Relaxed structures from a DFT study of these cases:
- the reaction O-H* + HfCl4 → O-HfCl3* + HCl at a full inhibitor layer of acetylacetone (enol) (bound by Hacac + OH* → C5H7O2* + H2O; 3.3 per nm²), less one molecule per cell, on amorphous HfO2 with 6.7 OH per nm²
- HfCl4 adsorbed on a full inhibitor layer of acetylacetone (enol) (bound by Hacac + OH* → C5H7O2* + H2O; 3.3 per nm²), less one molecule per cell, on amorphous HfO2 with 6.7 OH per nm²
- the reaction [C5H7O2]* + HfCl4 → Cl* + [C5H7O2]HfCl3* at a full inhibitor layer of acetylacetone (enol) (bound by Hacac + OH* → C5H7O2* + H2O; 3.3 per nm²), less one molecule per cell, on amorphous HfO2 with 6.7 OH per nm²
- the reaction O-H* + HfCl4 → O-HfCl3* + HCl at a full inhibitor layer of acetylacetone (enol) (bound by Hacac + OH* → C5H7O2* + H2O; 3.3 per nm²) on amorphous HfO2 with 6.7 OH per nm²
- the reaction [C5H7O2]* + HfCl4 → Cl* + [C5H7O2]HfCl3* at a full inhibitor layer of acetylacetone (enol) (bound by Hacac + OH* → C5H7O2* + H2O; 3.3 per nm²) on amorphous HfO2 with 6.7 OH per nm²
- HfCl4 adsorbed on a full inhibitor layer of acetylacetone (enol) (bound by Hacac + OH* → C5H7O2* + H2O; 3.3 per nm²) on amorphous HfO2 with 6.7 OH per nm²

They can include metastable forms and reference structures, such as a clean host or a free molecule. Learned potentials proposed many of the starting structures, and made any amorphous part.

A slab (C15Cl4H32Hf29O66), relaxed in r2SCAN+rVV10 with the first 49 atoms held:
146
Lattice="11.0452 0 0 -0.3012 10.8186 0 0 0 32.5" pbc="T T F"
H 3.936 6.808 6
O 4.147 7.473 6.655
H 0.503 1.544 7.021
H 2.618 3.776 7.005
O 1.034 0.885 7.479
O 1.971 3.436 7.627
H 6.892 8.544 7.691
O 1.544 9.102 7.869
O 9.528 8.735 8.066
Hf 3.057 7.979 8.209
H 4.377 10.627 8.22
O 2.018 6.307 8.3
O 4.565 9.685 8.312
O 6.901 8.257 8.61
Hf -0.088 9.996 8.559
O 10.165 4.413 8.75
Hf 2.333 1.742 8.914
O 4.261 1.958 8.916
Hf 1.026 4.792 8.981
H 6.879 6.044 8.958
O 9.872 0.572 9.287
O 6.962 5.309 9.578
O 7.571 2.533 9.751
Hf 8.725 8.243 9.782
O 1.72 0.124 9.932
Hf 5.617 9.168 10.042
O 1.548 3.061 10.13
Hf 8.717 4.309 10.109
O 3.958 7.954 10.117
Hf 5.618 2.347 10.356
O 9.403 6.454 10.389
O 10.53 9.066 10.431
O 5.564 0.263 10.567
Hf 8.797 1.012 10.78
O 7.66 9.826 10.836
O 0.983 5.385 10.872
O 5.046 4.194 10.951
O 6.887 7.56 10.973
O 9.74 2.813 11.216
Hf 6.206 5.764 11.69
O 1.466 8.172 11.661
Hf 0.733 10.249 11.7
Hf -0.152 6.857 11.828
Hf 0.517 3.438 11.92
O 7.726 4.499 11.956
O 4.279 2.079 12.061
O 6.846 1.814 12.203
Hf 3.387 7.977 12.179
O 5.192 9.052 12.168
O 10.002 0.188 12.243
O 1.027 1.517 12.36
O 4.184 6.138 12.39
O 10.285 5.037 12.588
O 2.795 10.192 12.594
Hf 5.167 0.308 12.655
Hf 7.367 8.671 12.748
Hf 4.044 3.921 12.824
O 9.403 8.115 12.756
O 2.064 4.158 13.237
O 6.796 6.859 13.486
O 6.69 10.461 13.475
Hf 7.446 3.204 13.585
O 5.778 4.318 13.608
O 0.446 9.918 13.71
O 0.377 6.893 13.896
Hf 10.783 1.085 13.987
O 8.864 1.777 14.238
O -0.035 3.166 14.22
O 2.996 8.073 14.237
O 4.428 0.217 14.58
Hf 10.226 5.171 14.574
O 3.756 2.801 14.745
Hf 10.122 8.619 14.7
Hf 2.24 10.158 14.707
O 8.262 4.77 14.795
O 7.936 8.751 14.806
Hf 7.91 0.164 15.111
O 1.562 1.192 15.069
O 6.586 1.926 15.077
Hf 1.862 3.378 15.147
H 4.916 6.763 15.2
Hf 1.845 6.882 15.411
O 9.617 10.538 15.375
Hf 7.49 6.682 15.45
O 9.533 6.873 15.616
O 0.705 5.075 15.841
O 3.087 5.163 15.764
O 0.927 8.659 15.834
Hf 4.897 1.665 15.985
O 5.459 6.577 15.983
O 6.257 10.732 16.612
O 5.305 3.779 16.671
H 6.259 3.946 16.753
O 3.118 10.78 16.794
H 6.165 9.828 16.942
O 3.103 7.335 17.01
O 7.418 5.38 17.248
O 7.536 8.039 17.213
Hf 4.238 5.453 17.321
H 3.383 8.187 17.347
Cl 2.078 2.661 17.664
H 1.226 9.116 17.934
H 0.77 10.793 17.861
C 2.832 10.524 18.028
O 5.249 1.654 18.109
C 8.16 7.91 18.315
C 7.888 5.491 18.433
H 9.494 9.547 18.384
C 1.45 10.096 18.36
H 4.77 3.235 18.74
H 8.023 3.384 18.744
H 0.182 6.987 18.772
O 2.433 5.653 18.871
O 5.03 6.695 18.9
C 8.403 6.685 18.938
H 7.857 9.951 18.858
C 5.104 0.787 19.039
C 8.629 9.185 18.952
C 3.781 10.665 19.043
O 4.294 4.027 19.06
C 7.772 4.286 19.306
H 1.282 10.119 19.434
C 2.156 6.783 19.49
H 6.725 4.207 19.619
C 0.718 7.056 19.725
C 4.526 7.41 19.814
H 7.047 0.879 19.868
H 8.858 6.676 19.918
Hf 2.481 3.806 20.027
C 3.139 7.609 19.983
H 8.919 9.062 19.995
H 3.542 10.236 20.002
Cl 0.086 3.7 20.123
C 6.012 0.951 20.213
H 8.4 4.357 20.19
H 0.555 8.028 20.183
H 6.156 8.722 20.186
H 0.299 6.271 20.358
H 5.884 1.953 20.628
C 5.484 8.072 20.75
H 2.822 8.377 20.672
H 5.825 0.22 20.995
Cl 2.836 1.764 21.173
H 6.1 7.296 21.209
H 4.979 8.64 21.528
Cl 2.916 5.062 21.981
